Relaxed crystal structures

Mn3Ga2O8 (C2/m), relaxed in HSE06:
{"group": "C2/m", "cell": {"a": 9.529, "b": 5.572, "c": 5.317, "beta": 92.27}, "sites": [["Mn", "2a", 0, 0, 0], ["Mn", "4h", 0, 0.2524, 0.5], ["Ga", "4i", 0.2943, 0, 0.9281], ["O", "4i", 0.0877, 0, 0.3237], ["O", "4i", 0.3944, 0, 0.639], ["O", "8j", 0.1317, 0.2264, 0.8849]]}

Mg6Ga2O9 (P-31m), relaxed in HSE06:
{"group": "P-31m", "cell": {"a": 5.129, "c": 7.162}, "sites": [["Ga", "2c", "1/3", "2/3", 0], ["Mg", "6k", 0.6736, 0, 0.3301], ["O", "6k", 0.3637, 0, 0.1637], ["O", "1b", 0, 0, 0.5], ["O", "2d", "1/3", "2/3", 0.5]]}

Ni6Ga2O9 (P-31m), relaxed in HSE06:
{"group": "P-31m", "cell": {"a": 5.098, "c": 7.194}, "sites": [["Ga", "2c", "1/3", "2/3", 0], ["Ni", "6k", 0.6753, 0, 0.3315], ["O", "6k", 0.3667, 0, 0.1632], ["O", "1b", 0, 0, 0.5], ["O", "2d", "1/3", "2/3", 0.5]]}

Ni5Ga2O8 (Immm), relaxed in HSE06:
{"group": "Immm", "cell": {"a": 5.838, "b": 5.884, "c": 8.378}, "sites": [["Ga", "2a", 0, 0, 0], ["Ga", "2b", 0, 0.5, 0.5], ["Ni", "2d", 0.5, 0, 0.5], ["Ni", "8k", 0.25, 0.25, 0.25], ["O", "4i", 0, 0, 0.2316], ["O", "4j", 0.5, 0, 0.2425], ["O", "8n", 0.2444, 0.2309, 0]]}

Mg5Ga2O8 (Immm), relaxed in HSE06:
{"group": "Immm", "cell": {"a": 5.85, "b": 5.912, "c": 8.434}, "sites": [["Ga", "2a", 0, 0, 0], ["Ga", "2b", 0, 0.5, 0.5], ["Mg", "2d", 0.5, 0, 0.5], ["Mg", "8k", 0.25, 0.25, 0.25], ["O", "4i", 0, 0, 0.231], ["O", "4j", 0.5, 0, 0.2473], ["O", "8n", 0.2459, 0.2304, 0]]}

Mg4Ni3Ga2O10 (P-1), relaxed in HSE06:
{"group": "P-1", "cell": {"a": 5.101, "b": 5.112, "c": 7.767, "alpha": 71.42, "beta": 108.72, "gamma": 99.01}, "sites": [["Ga", "2i", 0.5001, 0.7102, 0.0996], ["Mg", "2i", 0.0048, 0.3999, 0.1955], ["Ni", "2i", 0.4909, 0.0995, 0.2993], ["Mg", "2i", 0.0052, 0.8046, 0.3919], ["Ni", "1h", 0.5, 0.5, 0.5], ["O", "2i", 0.2729, 0.3839, 0.0486], ["O", "2i", 0.7218, 0.0451, 0.1474], ["O", "2i", 0.2696, 0.7363, 0.2577], ["O", "2i", 0.7529, 0.4629, 0.3412], ["O", "2i", 0.2403, 0.1459, 0.4469]]}

Mg4Ni3Ga2O10 (C2/m), relaxed in HSE06:
{"group": "C2/m", "cell": {"a": 5.077, "b": 14.833, "c": 5.076, "beta": 108.7}, "sites": [["Mg", "4g", 0, 0.1953, 0], ["Mg", "4g", 0, 0.4043, 0], ["Ga", "4h", 0, 0.0969, 0.5], ["Ni", "4h", 0, 0.2979, 0.5], ["Ni", "2d", 0, 0.5, 0.5], ["O", "4i", 0.2473, 0, 0.7306], ["O", "8j", 0.2509, 0.1063, 0.2735], ["O", "8j", 0.2455, 0.195, 0.7532]]}

Mg4Ni3Ga2O10 (C2), relaxed in HSE06:
{"group": "C2", "cell": {"a": 5.103, "b": 14.739, "c": 5.117, "beta": 109.5}, "sites": [["Mg", "2a", 0, 0.197, 0], ["Mg", "2a", 0, 0.4024, 0], ["Mg", "2a", 0, 0.599, 0], ["Mg", "2a", 0, 0.8107, 0], ["Ga", "2b", 0, 0.0973, 0.5], ["Ni", "2b", 0, 0.299, 0.5], ["Ga", "2b", 0, 0.4981, 0.5], ["Ni", "2b", 0, 0.703, 0.5], ["Ni", "2b", 0, 0.9012, 0.5], ["O", "4c", 0.2655, 0.0041, 0.7263], ["O", "4c", 0.2545, 0.1029, 0.2751], ["O", "4c", 0.2692, 0.8989, 0.2675], ["O", "4c", 0.2413, 0.1953, 0.7498], ["O", "4c", 0.2471, 0.8014, 0.7583]]}

Mg9Ni6Ga4O21 (P-1), relaxed in HSE06:
{"group": "P-1", "cell": {"a": 5.103, "b": 5.112, "c": 15.044, "alpha": 97.03, "beta": 96.29, "gamma": 99.09}, "sites": [["Mg", "1a", 0, 0, 0], ["Ni", "2i", 0.49, 0.7649, 0.0495], ["Mg", "2i", 0.9462, 0.5254, 0.097], ["Ga", "2i", 0.429, 0.2736, 0.1428], ["Ga", "2i", 0.3802, 0.8179, 0.2379], ["Mg", "2i", 0.8637, 0.5665, 0.2832], ["Ni", "2i", 0.3233, 0.3296, 0.3323], ["Mg", "2i", 0.8151, 0.0926, 0.3772], ["Ni", "2i", 0.2883, 0.8555, 0.4298], ["Mg", "2i", 0.7612, 0.6218, 0.4768], ["O", "2i", 0.229, 0.3711, 0.0264], ["O", "2i", 0.6961, 0.1565, 0.0671], ["O", "2i", 0.2169, 0.9099, 0.1203], ["O", "2i", 0.6439, 0.6327, 0.1674], ["O", "2i", 0.1663, 0.4592, 0.2129], ["O", "2i", 0.5919, 0.1823, 0.2605], ["O", "2i", 0.114, 0.9402, 0.3134], ["O", "2i", 0.5754, 0.7187, 0.3529], ["O", "2i", 0.0404, 0.4702, 0.4036], ["O", "2i", 0.5263, 0.2414, 0.4522], ["O", "1b", 0, 0, 0.5]]}

Mg9Ni6Ga4O21 (P-1), relaxed in r2SCAN+U:
{"group": "P-1", "cell": {"a": 5.108, "b": 5.117, "c": 15.067, "alpha": 97.03, "beta": 96.3, "gamma": 99.11}, "sites": [["Mg", "1a", 0, 0, 0], ["Ni", "2i", 0.4899, 0.7646, 0.0494], ["Mg", "2i", 0.9463, 0.526, 0.097], ["Ga", "2i", 0.4289, 0.2736, 0.1427], ["Ga", "2i", 0.3803, 0.8179, 0.2376], ["Mg", "2i", 0.8631, 0.5661, 0.2831], ["Ni", "2i", 0.3224, 0.3298, 0.3319], ["Mg", "2i", 0.8147, 0.0927, 0.3773], ["Ni", "2i", 0.2888, 0.8556, 0.4293], ["Mg", "2i", 0.7613, 0.622, 0.4769], ["O", "2i", 0.2287, 0.3715, 0.0264], ["O", "2i", 0.6968, 0.1566, 0.0674], ["O", "2i", 0.2156, 0.9098, 0.1202], ["O", "2i", 0.6442, 0.6334, 0.1674], ["O", "2i", 0.1658, 0.4585, 0.2127], ["O", "2i", 0.5927, 0.1823, 0.2602], ["O", "2i", 0.113, 0.9399, 0.3127], ["O", "2i", 0.5754, 0.719, 0.3527], ["O", "2i", 0.0393, 0.47, 0.4034], ["O", "2i", 0.5264, 0.2423, 0.4521], ["O", "1b", 0, 0, 0.5]]}

Ga3Al5O12 (C2/m), relaxed in HSE06:
{"group": "C2/m", "cell": {"a": 9.794, "b": 5.688, "c": 13.762, "beta": 90.48}, "sites": [["Al", "4i", 0.3443, 0, 0.3385], ["Al", "4f", 0.25, 0.25, 0.5], ["Al", "4i", 0.1656, 0, 0.1619], ["Al", "8j", 0.4202, 0.2551, 0.1614], ["Ga", "4i", -0.005, 0, 0.3783], ["Ga", "4i", 0.3258, 0, 0.7062], ["Ga", "4i", 0.6666, 0, 0.0476], ["O", "4i", 0.0027, 0, 0.2398], ["O", "4i", 0.3212, 0, 0.5753], ["O", "4i", 0.6644, 0, 0.9093], ["O", "4i", 0.8395, 0, 0.0966], ["O", "4i", 0.1787, 0, 0.4181], ["O", "4i", 0.5107, 0, 0.7528], ["O", "8j", 0.0819, 0.2418, 0.0965], ["O", "8j", 0.3998, 0.2418, 0.4144], ["O", "8j", 0.7388, 0.2231, 0.7549]]}

Ni3Ga2Ge3O12 (C2/m), relaxed in HSE06:
{"group": "C2/m", "cell": {"a": 10.091, "b": 5.843, "c": 13.87, "beta": 90.08}, "sites": [["Ni", "4i", 0.3456, 0, 0.3341], ["Ga", "4f", 0.25, 0.25, 0.5], ["Ga", "4i", 0.1653, 0, 0.1561], ["Ni", "8j", 0.4202, 0.252, 0.1609], ["Ge", "4i", 0.9958, 0, 0.3763], ["Ge", "4i", 0.3268, 0, 0.7104], ["Ge", "4i", 0.672, 0, 0.0479], ["O", "4i", 0.0094, 0, 0.248], ["O", "4i", 0.3204, 0, 0.5818], ["O", "4i", 0.6693, 0, 0.9175], ["O", "4i", 0.8336, 0, 0.0877], ["O", "4i", 0.1685, 0, 0.4192], ["O", "4i", 0.493, 0, 0.7495], ["O", "8j", 0.0899, 0.2527, 0.0877], ["O", "8j", 0.4102, 0.2583, 0.4169], ["O", "8j", 0.7483, 0.2421, 0.7517]]}

Mg9Ni6Ga4O21 (P1), relaxed in HSE06:
{"group": "P1", "cell": {"a": 5.105, "b": 5.117, "c": 15.033, "alpha": 96.9, "beta": 96.23, "gamma": 99.25}, "sites": [["Ni", "1a", 0, 0, 0], ["Ni", "1a", 0.8492, 0.5676, 0.2849], ["Ni", "1a", 0.1515, 0.4325, 0.7155], ["Ni", "1a", 0.8122, 0.0947, 0.3818], ["Ni", "1a", 0.1862, 0.906, 0.6184], ["Ni", "1a", 0.7602, 0.6165, 0.4759], ["Mg", "1a", 0.237, 0.3854, 0.5246], ["Mg", "1a", 0.4775, 0.7642, 0.0462], ["Mg", "1a", 0.5225, 0.2357, 0.9537], ["Mg", "1a", 0.3893, 0.8072, 0.2344], ["Mg", "1a", 0.6102, 0.1929, 0.7652], ["Mg", "1a", 0.3426, 0.3306, 0.3292], ["Mg", "1a", 0.6598, 0.6692, 0.6706], ["Mg", "1a", 0.2836, 0.8556, 0.4282], ["Mg", "1a", 0.7137, 0.1418, 0.5712], ["Ga", "1a", 0.9525, 0.5152, 0.0962], ["Ga", "1a", 0.0472, 0.4847, 0.9039], ["Ga", "1a", 0.9062, 0.0546, 0.1899], ["Ga", "1a", 0.0938, 0.9456, 0.8102], ["O", "1a", 0.2241, 0.3962, 0.0155], ["O", "1a", 0.7759, 0.6037, 0.9844], ["O", "1a", 0.7379, 0.1449, 0.0719], ["O", "1a", 0.2622, 0.855, 0.9281], ["O", "1a", 0.1711, 0.8736, 0.1197], ["O", "1a", 0.8288, 0.1264, 0.8801], ["O", "1a", 0.69, 0.6975, 0.1657], ["O", "1a", 0.3102, 0.3025, 0.8343], ["O", "1a", 0.1163, 0.4198, 0.2115], ["O", "1a", 0.8841, 0.5803, 0.7885], ["O", "1a", 0.6398, 0.1793, 0.2653], ["O", "1a", 0.3599, 0.8206, 0.7345], ["O", "1a", 0.1004, 0.9572, 0.305], ["O", "1a", 0.8994, 0.0432, 0.695], ["O", "1a", 0.5649, 0.7091, 0.355], ["O", "1a", 0.434, 0.2917, 0.6445], ["O", "1a", 0.0514, 0.478, 0.4046], ["O", "1a", 0.9482, 0.5215, 0.5957], ["O", "1a", 0.5194, 0.2355, 0.4523], ["O", "1a", 0.4768, 0.7634, 0.548], ["O", "1a", -0.0001, 0.0008, 0.5002]]}

Mg9Ni6Ga4O21 (Cm), relaxed in HSE06:
{"group": "Cm", "cell": {"a": 15.362, "b": 2.962, "c": 16.942, "beta": 95.66}, "sites": [["Ga", "2a", 0.512, 0, 0.941], ["Ga", "2a", 0.8147, 0, 0.9422], ["Ga", "2a", 0.2244, 0, 0.8105], ["Ga", "2a", 0.5643, 0, 0.137], ["Ni", "2a", 0.1872, 0, 0.0374], ["Ni", "2a", 0.9463, 0, 0.2371], ["Ni", "2a", 0.1398, 0, 0.2848], ["Ni", "2a", 0.8991, 0, 0.4768], ["Ni", "2a", 0.4701, 0, 0.6197], ["Ni", "2a", 0.6608, 0, 0.6653], ["Mg", "2a", 0.3785, 0, 0.0913], ["Mg", "2a", 0.7579, 0, 0.1866], ["Mg", "2a", 0.3298, 0, 0.3326], ["Mg", "2a", 0.5189, 0, 0.3803], ["Mg", "2a", 0.7092, 0, 0.4276], ["Mg", "2a", 0.089, 0, 0.5262], ["Mg", "2a", 0.2811, 0, 0.5734], ["Mg", "2a", 0.8573, 0, 0.7223], ["Mg", "2a", 0.0365, 0, 0.7664], ["O", "2a", 0.595, 0, 0.0306], ["O", "2a", 0.7854, 0, 0.0683], ["O", "2a", 0.9766, 0, 0.1238], ["O", "2a", 0.1572, 0, 0.1629], ["O", "2a", 0.3509, 0, 0.2108], ["O", "2a", 0.5451, 0, 0.2541], ["O", "2a", 0.7341, 0, 0.3056], ["O", "2a", 0.9247, 0, 0.3535], ["O", "2a", 0.1134, 0, 0.4014], ["O", "2a", 0.3034, 0, 0.4492], ["O", "2a", 0.4949, 0, 0.4973], ["O", "2a", 0.685, 0, 0.5449], ["O", "2a", 0.8734, 0, 0.5935], ["O", "2a", 0.0665, 0, 0.642], ["O", "2a", 0.2559, 0, 0.6933], ["O", "2a", 0.4483, 0, 0.7339], ["O", "2a", 0.6398, 0, 0.7822], ["O", "2a", 0.8092, 0, 0.8293], ["O", "2a", 0.0237, 0, 0.8838], ["O", "2a", 0.2311, 0, 0.9305], ["O", "2a", 0.3987, 0, 0.9754]]}

Mg15Ga4O21 (Cm), relaxed in HSE06:
{"group": "Cm", "cell": {"a": 15.403, "b": 2.962, "c": 17.04, "beta": 95.93}, "sites": [["Ga", "2a", 0.512, 0, 0.941], ["Ga", "2a", 0.8158, 0, 0.9393], ["Ga", "2a", 0.2265, 0, 0.8082], ["Ga", "2a", 0.5657, 0, 0.1352], ["Mg", "2a", 0.1868, 0, 0.0321], ["Mg", "2a", 0.9487, 0, 0.236], ["Mg", "2a", 0.1413, 0, 0.2828], ["Mg", "2a", 0.9022, 0, 0.4749], ["Mg", "2a", 0.474, 0, 0.6188], ["Mg", "2a", 0.6621, 0, 0.6634], ["Mg", "2a", 0.3789, 0, 0.0891], ["Mg", "2a", 0.7603, 0, 0.1845], ["Mg", "2a", 0.3306, 0, 0.3301], ["Mg", "2a", 0.5215, 0, 0.3796], ["Mg", "2a", 0.7126, 0, 0.4268], ["Mg", "2a", 0.0927, 0, 0.5222], ["Mg", "2a", 0.2846, 0, 0.572], ["Mg", "2a", 0.8592, 0, 0.7208], ["Mg", "2a", 0.0378, 0, 0.7679], ["O", "2a", 0.5957, 0, 0.0291], ["O", "2a", 0.785, 0, 0.0666], ["O", "2a", 0.9779, 0, 0.1222], ["O", "2a", 0.1589, 0, 0.1612], ["O", "2a", 0.3539, 0, 0.209], ["O", "2a", 0.5467, 0, 0.2535], ["O", "2a", 0.7354, 0, 0.303], ["O", "2a", 0.9269, 0, 0.3517], ["O", "2a", 0.1164, 0, 0.3992], ["O", "2a", 0.307, 0, 0.4469], ["O", "2a", 0.4974, 0, 0.4951], ["O", "2a", 0.6886, 0, 0.5436], ["O", "2a", 0.8774, 0, 0.5911], ["O", "2a", 0.0695, 0, 0.6379], ["O", "2a", 0.2577, 0, 0.691], ["O", "2a", 0.4511, 0, 0.7323], ["O", "2a", 0.6417, 0, 0.7804], ["O", "2a", 0.8113, 0, 0.8273], ["O", "2a", 0.0249, 0, 0.8842], ["O", "2a", 0.2324, 0, 0.9272], ["O", "2a", 0.3988, 0, 0.9736]]}
